Relaxed point defects in KSbO3 (R-3)

Each is one defect in a periodic cell, named by the atoms that it adds and removes. Nearby atoms may have rearranged, and its site needn't be the most stable one. Unless it was free, the lattice is the bulk crystal's, which may come from another functional.

O in place of one Sb atom (K12O37Sb11, charge -5), loosely relaxed in r2SCAN:
60
Lattice="-2.6986 -7.7903 6.103 -8.0959 1.5581 6.103 -8.0959 -1.5581 -6.103" pbc="T T T"
O -10.129 -1.135 -4.202
O -7.579 -2.984 -3.759
O -12.143 -1.13 -1.822
O -6.244 -0.898 -1.437
O -8.639 -3.749 -1.24
K -10.837 -2.853 -0.498
K -5.424 -3.025 -0.448
K -8.124 -1.625 0.17
K -10.784 -6.267 0.425
K -2.523 -1.505 0.487
K -13.692 -1.572 0.573
O -16.122 -1.309 0.965
O -9.443 -7.699 1.907
O -12.93 -6.187 1.909
O -9.646 -4.395 1.906
O -4.344 -4.271 1.894
O -15.119 -4.225 1.899
O -12.335 -3.391 1.886
O -6.959 -3.285 1.941
O -10.176 -1.618 1.933
O -4.8 -1.47 1.937
O -7.141 0.279 1.901
O -12.471 0.188 2.006
O -7.187 -6.18 2.057
Sb -13.495 -4.657 2.962
Sb -7.964 -4.659 2.99
Sb -2.706 -4.691 2.977
Sb -10.82 -0.054 3.007
Sb -5.474 0.126 2.992
Sb -10.731 -3.17 3.07
Sb -5.345 -2.998 3.101
Sb -13.486 -7.791 3.219
Sb -8.124 -7.789 3.226
Sb -16.207 -3.092 3.302
O -17.236 -4.743 4.038
O -3.445 -6.205 4.085
O -14.187 -6.097 4.116
O -11.801 -4.463 4.128
O -9.177 0.203 4.127
O -6.298 -8.076 4.163
O -6.408 -4.212 4.242
O -14.395 -3.416 4.201
O -9.105 -3.43 4.157
O -3.685 -3.365 4.172
O -11.32 -1.619 4.203
O -5.977 -1.457 4.174
O -8.419 -6.048 4.29
O -12.332 -8.044 4.691
K -10.619 -6.467 5.502
K -8.096 -1.679 5.594
K -16.129 -6.35 5.791
K -5.55 -6.197 5.783
K -13.329 -4.687 6.45
K -8.184 -4.534 6.594
O -10.415 -4.717 7.902
O -12.468 -6.579 7.967
O -7.226 -6.293 8.109
O -9.71 -1.853 8.073
Sb -10.906 -6.24 9.147
O -9.306 -6.455 10.259

O in place of one Sb atom (K12O37Sb11, charge +2, atomic moments summing to 0.9 μB), loosely relaxed in r2SCAN:
60
Lattice="-2.6986 -7.7903 6.103 -8.0959 1.5581 6.103 -8.0959 -1.5581 -6.103" pbc="T T T"
O -8.008 -2.361 -3.059
O -8.632 -3.139 -2.068
O -11.902 -1.208 -1.998
O -9.299 -6.039 -1.825
O -6.471 -1.088 -1.532
K -10.874 -3.133 -0.462
K -5.351 -3.161 -0.399
K -8.153 -1.628 0.383
K -13.507 -1.493 0.424
K -10.877 -6.328 0.536
K -2.527 -1.338 0.614
O -7.731 -6.117 1.662
O -13.147 -6.153 1.815
O -7.065 0.277 1.844
O -8.838 -7.097 1.897
O -15.18 -4.388 1.88
O -4.432 -4.418 1.947
O -9.804 -4.341 1.925
O -7.019 -3.413 1.88
O -12.459 -3.322 1.923
O -10.278 -1.597 1.914
O -4.813 -1.616 1.901
O -15.683 -1.697 2.058
O -12.153 -8.622 2.165
O -12.489 0.256 2.162
Sb -5.442 -0.04 2.93
Sb -13.734 -7.634 3.003
Sb -2.823 -4.757 3.03
Sb -13.502 -4.601 2.979
Sb -8.14 -4.594 3.003
Sb -16.284 -3.407 3.132
Sb -10.831 -3.105 3.114
Sb -5.419 -3.103 3.096
Sb -10.725 -0.045 3.064
O -11.889 -8.045 3.55
Sb -7.992 -7.932 3.517
O -3.288 -6.299 4.198
O -14.101 -6.129 4.175
O -8.351 -6.141 4.248
O -11.926 -4.401 4.17
O -6.559 -4.251 4.201
O -14.632 -3.451 4.189
O -9.218 -3.463 4.218
O -3.802 -3.482 4.217
O -5.933 -1.505 4.18
O -9.082 0.206 4.17
O -6.227 -8.094 4.329
O -11.292 -1.55 4.256
K -10.751 -6.454 5.431
K -16.168 -6.314 5.649
K -5.442 -6.024 5.605
K -8.099 -1.661 5.63
K -13.456 -4.718 6.525
K -8.209 -4.688 6.519
O -7.038 -6.611 7.852
O -12.426 -6.574 8.01
O -10.314 -4.713 8
O -9.77 -1.913 8.073
Sb -10.799 -6.276 9.155
O -9.112 -6.52 10.189

O in place of one Sb atom (K12O37Sb11, charge +4, atomic moments summing to 2.6 μB), loosely relaxed in r2SCAN:
60
Lattice="-2.6986 -7.7903 6.103 -8.0959 1.5581 6.103 -8.0959 -1.5581 -6.103" pbc="T T T"
O -9.636 -1.149 -4.043
O -7.696 -2.519 -3.038
O -8.409 -3.204 -2.083
O -11.938 -1.222 -2.017
O -9.277 -6.089 -1.794
O -6.671 -0.875 -1.437
K -10.792 -3.129 -0.528
K -5.504 -3.072 -0.441
K -13.331 -1.501 0.424
K -10.809 -6.234 0.461
K -8.238 -1.631 0.482
K -2.626 -1.625 0.517
O -7.88 -5.951 1.441
O -8.593 -7.052 1.717
O -12.966 -6.285 1.904
O -4.349 -4.309 1.896
O -9.75 -4.248 1.932
O -12.423 -3.407 1.903
O -6.968 -3.375 1.861
O -10.426 -1.508 1.88
O -4.844 -1.544 1.877
O -7.188 0.27 1.877
O -15.091 -4.611 1.95
O -15.462 -1.835 2.085
O -12.664 0.316 2.277
Sb -5.549 -0.032 2.924
Sb -13.846 -7.635 3.003
Sb -2.801 -4.764 3.029
Sb -13.39 -4.674 3.017
Sb -8.117 -4.404 3.046
Sb -5.359 -3.064 3.081
Sb -10.838 -3.028 3.108
Sb -10.822 0.005 3.098
Sb -16.188 -3.569 3.156
O -11.964 -8.45 3.283
Sb -8.058 -7.869 3.666
O -8.479 -6.024 4.119
O -3.327 -6.266 4.219
O -11.818 -4.394 4.177
O -6.509 -4.248 4.181
O -14.547 -3.543 4.217
O -3.753 -3.457 4.199
O -9.18 -3.239 4.196
O -11.417 -1.516 4.241
O -5.918 -1.515 4.182
O -9.179 0.211 4.19
O -13.904 -6.196 4.278
O -6.305 -8.056 4.43
K -10.858 -6.455 5.548
K -16.101 -6.41 5.533
K -5.443 -6.004 5.666
K -7.987 -1.522 5.698
K -13.41 -4.613 6.543
K -8.335 -4.609 6.46
O -7.193 -6.486 7.898
O -10.361 -4.739 8.01
O -12.554 -6.497 8.077
O -9.645 -1.978 8.084
Sb -10.882 -6.264 9.199
O -9.198 -6.566 10.234

O in place of one Sb atom (K12O37Sb11, charge -2, atomic moments summing to 0.9 μB), loosely relaxed in r2SCAN:
60
Lattice="-2.6986 -7.7903 6.103 -8.0959 1.5581 6.103 -8.0959 -1.5581 -6.103" pbc="T T T"
O -8.035 -2.952 -4.252
O -9.719 -1.317 -4.186
O -8.391 -1.699 -3.673
O -11.989 -1.169 -1.827
O -6.211 -1.17 -1.704
O -8.747 -3.48 -1.519
K -5.456 -3.162 -0.417
K -10.922 -3.016 -0.415
K -8.11 -1.545 0.098
K -10.758 -6.222 0.414
K -2.726 -1.584 0.375
K -13.763 -1.508 0.616
O -9.471 -7.928 1.825
O -15.159 -4.061 1.829
O -12.98 -6.22 1.874
O -4.394 -4.414 1.924
O -12.383 -3.37 1.883
O -10.151 -1.657 1.931
O -12.37 0.25 1.902
O -6.945 0.285 1.861
O -7.43 -6.25 1.957
O -9.728 -4.433 1.963
O -7.01 -3.356 1.971
O -4.764 -1.61 1.972
Sb -13.546 -4.608 2.932
Sb -2.723 -4.754 2.969
Sb -8.05 -4.696 3.028
Sb -10.74 -0.052 2.959
Sb -5.353 -0.01 3.016
Sb -10.772 -3.157 3.105
Sb -5.38 -3.12 3.128
Sb -8.042 -7.845 3.178
Sb -13.468 -7.731 3.219
Sb -16.315 -3.088 3.248
O -14.3 -6.088 4.01
O -6.234 -8.051 4.098
O -3.308 -6.299 4.107
O -17.256 -4.669 4.061
O -11.924 -4.412 4.141
O -9.106 0.203 4.121
O -9.165 -3.491 4.234
O -3.731 -3.498 4.198
O -14.532 -3.398 4.153
O -11.318 -1.568 4.187
O -5.916 -1.531 4.223
O -8.466 -6.177 4.26
O -6.472 -4.32 4.256
O -12.122 -7.867 4.475
K -10.631 -6.239 5.583
K -8.14 -1.617 5.628
K -16.142 -6.311 5.709
K -5.382 -6.214 5.66
K -13.436 -4.791 6.47
K -7.991 -4.667 6.661
O -12.323 -6.63 7.927
O -10.276 -4.744 7.928
O -6.853 -6.63 7.998
O -9.777 -1.866 8.044
Sb -10.769 -6.294 9.127
O -9.16 -6.542 10.254

O in place of one Sb atom (K12O37Sb11, charge -4, atomic moments summing to 0.9 μB), loosely relaxed in r2SCAN:
60
Lattice="-2.6986 -7.7903 6.103 -8.0959 1.5581 6.103 -8.0959 -1.5581 -6.103" pbc="T T T"
O -8.15 -2.681 -4.898
O -10.104 -1.173 -4.319
O -12.082 -1.169 -1.842
O -6.215 -0.911 -1.445
O -8.627 -3.673 -1.322
K -5.491 -3.063 -0.462
K -10.831 -2.911 -0.463
K -8.122 -1.591 0.177
K -10.776 -6.311 0.445
K -2.7 -1.572 0.447
K -13.648 -1.516 0.501
O -9.444 -7.795 1.884
O -12.934 -6.202 1.879
O -9.679 -4.386 1.92
O -15.145 -4.236 1.926
O -4.34 -4.244 1.887
O -12.373 -3.369 1.906
O -6.974 -3.28 1.942
O -10.182 -1.611 1.933
O -7.108 0.309 1.913
O -7.236 -6.168 2.028
O -4.824 -1.473 1.959
O -12.45 0.195 1.98
O -15.524 -1.512 2.315
Sb -13.478 -4.682 2.967
Sb -2.735 -4.685 2.988
Sb -7.988 -4.648 2.988
Sb -10.811 -0.035 2.997
Sb -5.457 0.122 3.013
Sb -10.744 -3.146 3.084
Sb -5.37 -2.996 3.115
Sb -13.454 -7.828 3.154
Sb -8.125 -7.788 3.211
Sb -16.221 -3.196 3.351
O -6.29 -8.042 4.129
O -3.445 -6.208 4.088
O -14.144 -6.143 4.103
O -17.273 -4.756 4.087
O -11.806 -4.451 4.137
O -9.173 0.228 4.144
O -6.429 -4.215 4.24
O -14.424 -3.469 4.219
O -9.099 -3.385 4.162
O -3.707 -3.376 4.186
O -11.329 -1.591 4.208
O -5.994 -1.451 4.204
O -8.459 -6.047 4.267
O -12.233 -8.09 4.554
K -10.644 -6.455 5.507
K -5.549 -6.181 5.725
K -8.134 -1.593 5.66
K -16.067 -6.295 5.802
K -13.319 -4.68 6.478
K -8.161 -4.573 6.575
O -10.388 -4.692 7.922
O -12.429 -6.584 7.959
O -7.168 -6.326 8.109
O -9.692 -1.82 8.122
Sb -10.884 -6.231 9.157
O -9.282 -6.454 10.291

K in place of one O atom (K13O35Sb12, charge +1), loosely relaxed in r2SCAN:
60
Lattice="-2.6986 -7.7903 6.103 -8.0959 1.5581 6.103 -8.0959 -1.5581 -6.103" pbc="T T T"
O -9.904 -1.321 -4.202
Sb -8.192 -1.586 -3.29
O -9.201 -5.882 -1.889
O -8.499 -3.038 -1.93
O -11.854 -1.258 -1.853
K -10.8 -3.189 -0.504
K -5.408 -3.293 -0.422
K -2.599 -1.724 0.383
K -10.758 -6.139 0.453
K -8.264 -1.647 0.491
K -13.451 -1.531 0.501
O -9.828 -8.206 1.663
O -15.739 -1.647 1.803
O -12.383 0.44 1.796
O -12.956 -6.279 1.911
O -7.749 -6.26 1.89
O -15.114 -4.373 1.912
O -4.323 -4.432 1.893
O -9.747 -4.253 1.888
O -12.4 -3.438 1.88
O -6.983 -3.444 1.904
O -4.804 -1.612 1.946
O -10.331 -1.525 1.884
O -7.024 0.193 1.983
Sb -8.232 -7.845 3.009
Sb -13.477 -4.675 2.997
Sb -8.158 -4.66 3.015
Sb -2.673 -4.741 2.997
Sb -10.828 0.069 2.972
Sb -13.518 -7.78 3.113
Sb -5.381 -3.197 3.094
Sb -16.182 -3.143 3.077
Sb -10.827 -3.048 3.083
Sb -5.376 -0.07 3.127
O -11.774 -8.096 4.091
O -6.438 -8.025 4.144
O -11.446 -1.467 4.138
O -3.159 -6.259 4.21
O -13.991 -6.206 4.221
O -8.76 -6.146 4.2
O -6.521 -4.427 4.176
O -11.919 -4.292 4.2
O -3.756 -3.53 4.182
O -14.559 -3.449 4.174
O -9.178 -3.346 4.172
O -9.22 0.271 4.179
O -5.846 -1.635 4.252
K -16.248 -6.255 5.585
K -5.242 -6.167 5.646
K -8.006 -1.524 5.615
K -10.986 -6.12 5.666
K -8.101 -7.774 6.085
K -8.099 -4.534 6.516
K -13.668 -4.762 6.621
O -12.343 -6.522 8.001
O -10.168 -4.773 8.045
O -9.678 -1.943 7.994
O -7.084 -6.507 8.104
Sb -10.773 -6.293 9.221
O -9.18 -6.67 10.375

K in place of one O atom (K13O35Sb12, charge +3), loosely relaxed in r2SCAN:
60
Lattice="-2.6986 -7.7903 6.103 -8.0959 1.5581 6.103 -8.0959 -1.5581 -6.103" pbc="T T T"
O -9.887 -1.253 -4.305
Sb -8.361 -1.716 -3.234
O -9.231 -5.926 -1.855
O -8.484 -3.092 -1.856
O -11.838 -1.25 -1.879
K -10.868 -3.243 -0.476
K -5.441 -3.347 -0.372
K -5.468 -0.037 -0.016
K -2.62 -1.763 0.382
K -10.669 -6.339 0.542
K -8.335 -1.574 0.467
K -13.469 -1.506 0.523
O -7.643 -6.02 1.674
O -15.79 -1.659 1.834
O -12.94 -6.277 1.894
O -15.15 -4.4 1.905
O -4.357 -4.413 1.915
O -9.793 -4.272 1.881
O -12.444 -3.428 1.876
O -7.001 -3.255 1.918
O -10.369 -1.569 1.859
O -4.766 -1.584 1.972
O -7.033 0.198 1.996
O -9.552 -8.381 2.338
Sb -7.87 -7.532 2.824
Sb -8.157 -4.489 2.942
Sb -2.716 -4.752 3.031
Sb -13.499 -4.684 2.97
Sb -10.768 0.004 2.954
Sb -13.554 -7.76 3.077
Sb -16.208 -3.218 3.107
Sb -5.365 -3.152 3.11
Sb -10.889 -3.07 3.077
Sb -5.383 -0.058 3.136
O -8.659 -6.202 4.039
O -11.816 -8.164 4.089
O -6.528 -8.082 4.131
O -6.564 -4.41 4.12
O -11.506 -1.457 4.104
O -3.187 -6.288 4.235
O -13.977 -6.208 4.201
O -11.939 -4.317 4.188
O -3.797 -3.58 4.241
O -14.569 -3.474 4.168
O -9.233 -3.353 4.175
O -9.245 0.267 4.198
O -5.835 -1.612 4.28
K -16.165 -6.262 5.496
K -10.914 -6.143 5.595
K -5.298 -6.094 5.627
K -8.008 -1.54 5.631
K -13.477 -4.765 6.514
K -8.146 -4.543 6.509
O -14.991 -7.249 7.824
O -12.34 -6.55 8.007
O -7.105 -6.501 8.077
O -10.216 -4.764 8.05
O -9.718 -1.927 8.052
Sb -10.768 -6.292 9.233
O -9.185 -6.661 10.391

K in place of one O atom (K13O35Sb12, charge -1), loosely relaxed in r2SCAN:
60
Lattice="-2.6986 -7.7903 6.103 -8.0959 1.5581 6.103 -8.0959 -1.5581 -6.103" pbc="T T T"
O -9.706 -1.183 -4.108
Sb -8.055 -1.644 -3.025
O -9.249 -6.124 -1.984
O -8.975 -3.317 -1.927
O -11.845 -1.209 -1.859
K -5.369 -3.396 -0.372
K -11.074 -3.207 -0.434
K -5.277 -0.084 -0.169
K -8.368 -1.645 0.392
K -2.331 -1.547 0.416
K -10.647 -6.228 0.504
K -13.596 -1.35 0.61
O -9.643 -8.294 1.615
O -15.908 -1.731 1.814
O -12.912 -6.176 1.949
O -7.745 -6.094 1.861
O -4.448 -4.545 1.931
O -15.212 -4.405 1.911
O -9.85 -4.241 1.941
O -12.524 -3.33 1.926
O -7.035 -3.328 1.946
O -4.701 -1.666 1.93
O -10.38 -1.537 1.876
O -6.885 0.165 1.881
Sb -8.146 -7.775 2.907
Sb -2.751 -4.859 2.972
Sb -13.586 -4.616 3.008
Sb -10.744 0.09 2.976
Sb -8.214 -4.563 3.053
Sb -16.364 -3.188 3.07
Sb -5.39 -3.192 3.097
Sb -10.913 -2.997 3.106
Sb -5.266 -0.065 3.058
Sb -13.429 -7.731 3.151
O -11.497 -1.396 4.14
O -9.024 0.062 4.057
O -6.062 -7.945 4.188
O -3.214 -6.403 4.151
O -14.106 -6.15 4.173
O -6.576 -4.297 4.23
O -12.029 -4.207 4.239
O -3.799 -3.65 4.201
O -14.694 -3.409 4.166
O -9.257 -3.238 4.183
O -5.755 -1.593 4.235
O -11.91 -7.983 4.313
O -8.749 -5.968 4.27
K -16.229 -6.288 5.57
K -10.932 -6.03 5.63
K -7.895 -1.634 5.647
K -5.207 -6.006 5.684
K -8.103 -4.616 6.545
K -13.67 -4.905 6.622
O -14.892 -7.213 7.815
O -12.22 -6.623 7.922
O -9.832 -2.053 7.941
O -6.943 -6.555 8.021
O -10.187 -4.834 7.987
Sb -10.693 -6.386 9.152
O -9.09 -6.653 10.281

Sb in place of one O atom (K12O35Sb13, charge +1), loosely relaxed in r2SCAN:
60
Lattice="-2.6986 -7.7903 6.103 -8.0959 1.5581 6.103 -8.0959 -1.5581 -6.103" pbc="T T T"
O -9.6 -1.091 -4.196
Sb -8.076 -1.487 -3.011
O -11.784 -1.307 -1.977
O -9.329 -5.858 -1.829
O -8.748 -3.015 -1.836
K -10.968 -3.251 -0.415
K -5.244 -3.434 -0.314
K -13.596 -1.496 0.403
K -2.555 -1.423 0.42
K -8.295 -1.717 0.499
K -10.778 -6.364 0.572
O -12.1 0.338 1.553
O -6.829 0.309 1.738
O -9.496 -8.323 1.807
O -13.021 -6.133 1.92
O -10.267 -1.708 1.888
O -4.795 -1.741 1.89
O -7.708 -6.158 1.993
O -4.467 -4.531 2.005
O -15.284 -4.299 1.981
O -7.119 -3.438 2.009
O -12.532 -3.334 1.962
O -15.714 -1.568 2.004
O -9.92 -4.456 2.105
Sb -7.763 -7.938 2.758
Sb -5.255 -0.093 2.928
Sb -10.534 -0.021 2.857
Sb -2.768 -4.725 3.049
Sb -13.646 -4.595 3.04
Sb -13.461 -7.725 3.083
Sb -5.475 -3.196 3.141
Sb -8.252 -4.627 3.158
Sb -16.341 -3.055 3.17
Sb -10.945 -3.066 3.159
O -5.941 -7.818 3.722
O -8.931 0.137 4.023
O -11.407 -1.339 4.106
O -11.831 -7.923 4.197
O -3.123 -6.35 4.185
O -14.106 -6.182 4.188
O -5.901 -1.546 4.166
O -6.648 -4.348 4.303
O -12.137 -4.133 4.312
O -3.902 -3.609 4.282
O -14.726 -3.417 4.271
O -9.323 -3.374 4.298
O -8.804 -6.085 4.523
Sb -8.628 -7.969 5.244
K -16.298 -6.212 5.499
K -5.285 -6.121 5.608
K -11.043 -5.876 5.665
K -8.042 -1.621 5.714
K -13.665 -4.862 6.65
K -8.009 -4.661 6.675
O -12.109 -6.683 7.814
O -6.862 -6.638 7.915
O -10.196 -4.654 7.995
O -9.856 -1.804 8.09
Sb -10.617 -6.278 9.094
O -8.983 -6.581 10.152

Sb in place of one O atom (K12O35Sb13, charge +3), loosely relaxed in r2SCAN:
60
Lattice="-2.6986 -7.7903 6.103 -8.0959 1.5581 6.103 -8.0959 -1.5581 -6.103" pbc="T T T"
O -10.009 -1.291 -4.412
Sb -8.371 -1.677 -3.471
O -11.885 -1.185 -2.17
O -8.537 -3.003 -2.013
O -9.164 -5.868 -1.862
K -10.875 -3.077 -0.552
K -5.409 -3.281 -0.378
K -2.591 -1.873 0.4
K -10.639 -6.108 0.473
K -8.198 -1.773 0.483
K -13.457 -1.503 0.467
O -9.813 -8.372 1.613
O -15.778 -1.691 1.732
O -12.961 -6.203 1.796
O -4.871 -1.644 1.833
O -4.307 -4.447 1.932
O -15.037 -4.289 1.893
O -12.345 -3.372 1.889
O -7.117 0.21 1.892
O -9.712 -4.309 2.029
O -6.973 -3.548 1.953
O -10.234 -1.501 1.976
O -12.352 0.413 1.953
O -7.854 -6.301 2.163
Sb -13.506 -7.704 2.927
Sb -8.337 -8.003 2.983
Sb -2.648 -4.74 3.028
Sb -13.442 -4.612 2.98
Sb -5.449 -0.102 2.954
Sb -16.159 -3.163 3.083
Sb -5.355 -3.206 3.098
Sb -10.8 -3.043 3.125
Sb -10.774 0.044 3.095
Sb -8.128 -4.62 3.189
O -11.775 -8.084 3.871
O -14.019 -6.208 4.099
O -11.901 -4.312 4.2
O -3.726 -3.509 4.194
O -14.541 -3.423 4.188
O -5.791 -1.594 4.188
O -11.453 -1.468 4.19
O -3.034 -6.246 4.279
O -6.503 -4.334 4.287
O -9.185 -3.326 4.273
O -9.182 0.302 4.256
O -6.477 -8.033 4.482
O -8.566 -6.065 4.734
K -16.228 -6.284 5.521
K -5.106 -5.998 5.594
K -7.912 -1.507 5.586
K -11.156 -6.205 5.724
Sb -7.967 -7.587 5.869
K -8.222 -4.299 6.62
K -13.793 -4.681 6.71
O -7.18 -6.667 7.611
O -10.239 -4.773 8.033
O -9.63 -2.004 8.002
O -12.462 -6.423 8.141
Sb -10.784 -6.256 9.229
O -9.117 -6.652 10.245

Sb in place of one O atom (K12O35Sb13, charge +5), loosely relaxed in r2SCAN:
60
Lattice="-2.6986 -7.7903 6.103 -8.0959 1.5581 6.103 -8.0959 -1.5581 -6.103" pbc="T T T"
O -9.672 -1.031 -3.686
Sb -7.956 -1.764 -3.163
O -8.706 -3.11 -1.969
O -11.989 -1.092 -2.028
O -9.251 -5.992 -1.908
O -6.568 -1.266 -1.815
K -11.021 -3.149 -0.584
K -5.279 -3.383 -0.404
Sb -5.497 -0.075 -0.007
K -8.395 -1.805 0.386
K -13.481 -1.482 0.432
K -10.743 -6.174 0.467
K -2.417 -1.483 0.496
O -6.925 0.193 1.621
O -13.116 -6.198 1.759
O -9.765 -4.145 1.78
O -12.48 -3.382 1.806
O -6.939 -3.284 1.843
O -15.708 -1.69 1.804
O -10.437 -1.496 1.81
O -4.395 -4.492 1.923
O -15.215 -4.42 1.913
O -12.489 0.48 1.903
O -9.742 -8.12 1.973
O -4.713 -1.628 1.967
O -7.832 -6.11 2.083
Sb -13.805 -7.622 2.875
Sb -13.545 -4.58 2.933
Sb -8.163 -4.367 2.886
Sb -2.727 -4.766 2.98
Sb -10.919 -3.021 3.008
Sb -5.467 -0.15 3.044
Sb -10.852 0.03 2.973
Sb -8.145 -7.731 3.088
Sb -16.281 -3.231 3.087
Sb -5.356 -3.213 3.095
O -6.644 -4.352 4.131
O -11.963 -4.304 4.096
O -9.282 -3.388 4.144
O -11.421 -1.465 4.138
O -9.216 0.249 4.092
O -6.54 -8.056 4.241
O -3.195 -6.296 4.174
O -13.954 -6.2 4.17
O -3.805 -3.597 4.218
O -14.63 -3.427 4.154
O -5.89 -1.636 4.219
O -8.683 -6.517 4.661
K -16.297 -6.342 5.533
K -5.287 -5.996 5.505
K -11.196 -6.137 5.611
K -8.068 -1.552 5.597
K -8.259 -4.436 6.434
K -13.811 -4.707 6.598
O -7.137 -6.677 7.721
O -10.279 -4.783 7.948
O -12.471 -6.517 7.951
O -9.756 -1.936 7.993
Sb -10.885 -6.249 9.112
O -9.251 -6.678 10.131

Sb in place of one O atom (K12O35Sb13, charge +7), loosely relaxed in r2SCAN:
60
Lattice="-2.6986 -7.7903 6.103 -8.0959 1.5581 6.103 -8.0959 -1.5581 -6.103" pbc="T T T"
O -9.9 -1.212 -4.34
Sb -8.41 -1.803 -3.245
O -11.795 -1.124 -2.009
O -9.215 -5.992 -1.862
O -8.645 -3.173 -1.918
O -4.529 -0.793 -1.106
K -11.005 -3.244 -0.581
K -5.184 -3.417 -0.509
K -8.338 -1.661 0.245
K -2.392 -1.823 0.272
K -10.535 -6.379 0.599
K -13.401 -1.199 0.833
O -10.469 -1.544 1.575
O -9.755 -4.121 1.661
O -12.515 -3.396 1.746
O -6.848 -3.259 1.725
O -4.721 -1.314 1.652
O -6.822 0.161 1.703
O -4.285 -4.446 1.84
O -15.823 -1.69 1.792
O -12.875 -6.207 1.862
O -15.171 -4.435 1.89
O -8.066 -6.119 2.291
O -9.448 -8.594 2.554
Sb -8.173 -4.227 2.765
Sb -10.553 -0.088 2.796
Sb -13.526 -4.623 2.927
Sb -10.95 -3.044 2.882
Sb -13.379 -7.657 3.049
Sb -2.646 -4.773 3.017
Sb -5.324 -3.321 3.042
Sb -16.219 -3.254 3.092
Sb -5.297 -0.068 3.178
Sb -8.074 -7.644 3.436
O -11.395 -1.412 3.94
O -6.662 -4.406 4.018
O -9.242 -3.19 3.987
O -11.751 -8.161 4.051
O -11.927 -4.23 4.067
O -5.715 -1.701 4.075
O -9.137 0.245 4.087
O -3.222 -6.307 4.178
O -13.953 -6.179 4.165
O -3.814 -3.659 4.205
O -14.586 -3.455 4.153
O -6.504 1.051 4.166
O -8.768 -6.612 5.019
K -16.158 -6.312 5.478
K -11.229 -6.046 5.576
K -5.227 -5.824 5.643
K -7.765 -1.454 5.603
K -8.357 -4.244 6.336
Sb -8.029 -7.664 6.508
K -13.832 -4.722 6.707
O -7.159 -6.489 7.786
O -12.204 -6.601 7.869
O -10.124 -4.789 8.03
O -9.709 -1.973 8.025
O -14.821 -6.85 8.408
Sb -10.76 -6.22 9.165

Sb in place of one O atom (K12O35Sb13, charge -1), loosely relaxed in r2SCAN:
60
Lattice="-2.6986 -7.7903 6.103 -8.0959 1.5581 6.103 -8.0959 -1.5581 -6.103" pbc="T T T"
O -9.682 -1.14 -4.207
Sb -8.105 -1.549 -3.051
O -8.94 -3.148 -2.014
O -9.209 -5.977 -1.923
O -11.854 -1.223 -1.91
Sb -6.084 -1.381 -1.214
K -10.993 -3.14 -0.467
K -4.834 -3.944 -0.225
K -2.601 -1.438 0.391
K -10.737 -6.19 0.538
K -8.435 -1.6 0.634
K -13.516 -1.389 0.564
O -7.637 -6.027 1.768
O -9.785 -4.155 1.835
O -15.805 -1.606 1.84
O -10.563 -1.513 1.799
O -9.651 -8.095 1.872
O -12.989 -6.182 1.9
O -15.254 -4.372 1.894
O -12.521 -3.381 1.9
O -6.948 -3.275 1.944
O -6.927 0.189 1.918
O -4.628 -1.709 2.03
O -4.463 -4.652 2.142
Sb -8.151 -4.48 2.949
Sb -10.773 0.108 2.927
Sb -7.996 -7.575 2.972
Sb -13.61 -4.631 2.987
Sb -5.294 -0.084 3.002
Sb -13.491 -7.748 3.08
Sb -2.714 -4.806 3.066
Sb -16.324 -3.098 3.058
Sb -10.912 -3.014 3.058
Sb -5.36 -3.169 3.185
O -6.113 -7.712 3.912
O -14.15 -6.174 4.141
O -8.695 -5.978 4.06
O -9.24 -3.247 4.118
O -9.125 0.178 4.108
O -11.923 -8.011 4.208
O -11.969 -4.303 4.18
O -14.657 -3.388 4.15
O -11.359 -1.395 4.152
O -3.116 -6.365 4.255
O -6.602 -4.268 4.25
O -3.772 -3.605 4.307
O -5.819 -1.559 4.264
K -16.324 -6.256 5.596
K -10.725 -6.223 5.621
K -5.291 -6.051 5.655
K -8.008 -1.583 5.663
K -8.097 -4.74 6.514
K -13.614 -5.091 6.575
O -14.974 -7.174 7.808
O -12.181 -6.68 7.894
O -6.955 -6.592 7.969
O -10.197 -4.774 8.035
O -9.856 -1.948 7.996
Sb -10.69 -6.348 9.188
O -9.074 -6.645 10.288

Sb in place of one O atom (K12O35Sb13, charge -3), loosely relaxed in r2SCAN:
60
Lattice="-2.6986 -7.7903 6.103 -8.0959 1.5581 6.103 -8.0959 -1.5581 -6.103" pbc="T T T"
O -9.676 -1.124 -4.085
Sb -8.016 -1.593 -2.966
O -8.979 -3.301 -1.955
O -9.231 -6.086 -1.937
O -11.85 -1.173 -1.734
Sb -5.453 -0.538 -0.551
K -11.053 -3.202 -0.475
K -5.174 -3.667 -0.294
K -8.362 -1.604 0.419
K -2.42 -1.523 0.522
K -10.718 -6.223 0.572
K -13.612 -1.373 0.619
O -7.644 -5.962 1.705
O -9.809 -4.059 1.728
O -10.505 -1.469 1.749
O -9.549 -8.076 1.822
O -15.914 -1.739 1.78
O -15.269 -4.485 1.915
O -12.556 -3.378 1.855
O -6.924 -3.197 1.941
O -12.942 -6.191 1.971
O -4.444 -4.584 2.067
O -6.891 0.058 2.064
O -4.508 -1.689 2.208
Sb -8.2 -4.418 2.855
Sb -10.798 0.162 2.871
Sb -8.01 -7.517 2.983
Sb -13.603 -4.624 2.996
Sb -16.372 -3.172 3.044
Sb -10.936 -2.941 2.997
Sb -2.743 -4.891 3.065
Sb -13.438 -7.731 3.214
Sb -5.358 -3.186 3.221
Sb -5.249 -0.078 3.151
O -5.9 -7.415 3.518
O -8.98 -5.846 3.846
O -9.243 -3.137 4.026
O -14.683 -3.373 4.109
O -11.509 -1.334 4.05
O -9.185 0.145 4.13
O -14.06 -6.113 4.243
O -6.657 -4.305 4.208
O -11.99 -4.19 4.174
O -3.155 -6.433 4.255
O -3.814 -3.733 4.348
O -11.918 -7.996 4.359
O -5.769 -1.605 4.381
K -16.235 -6.254 5.616
K -10.8 -6.09 5.594
K -5.334 -6.159 5.694
K -7.997 -1.659 5.659
K -8.105 -4.863 6.481
K -13.533 -5.005 6.707
O -15.034 -7.221 7.793
O -12.087 -6.781 7.832
O -9.877 -2.075 7.979
O -10.189 -4.859 8.056
O -6.968 -6.493 8.189
Sb -10.696 -6.431 9.219
O -9.113 -6.678 10.402
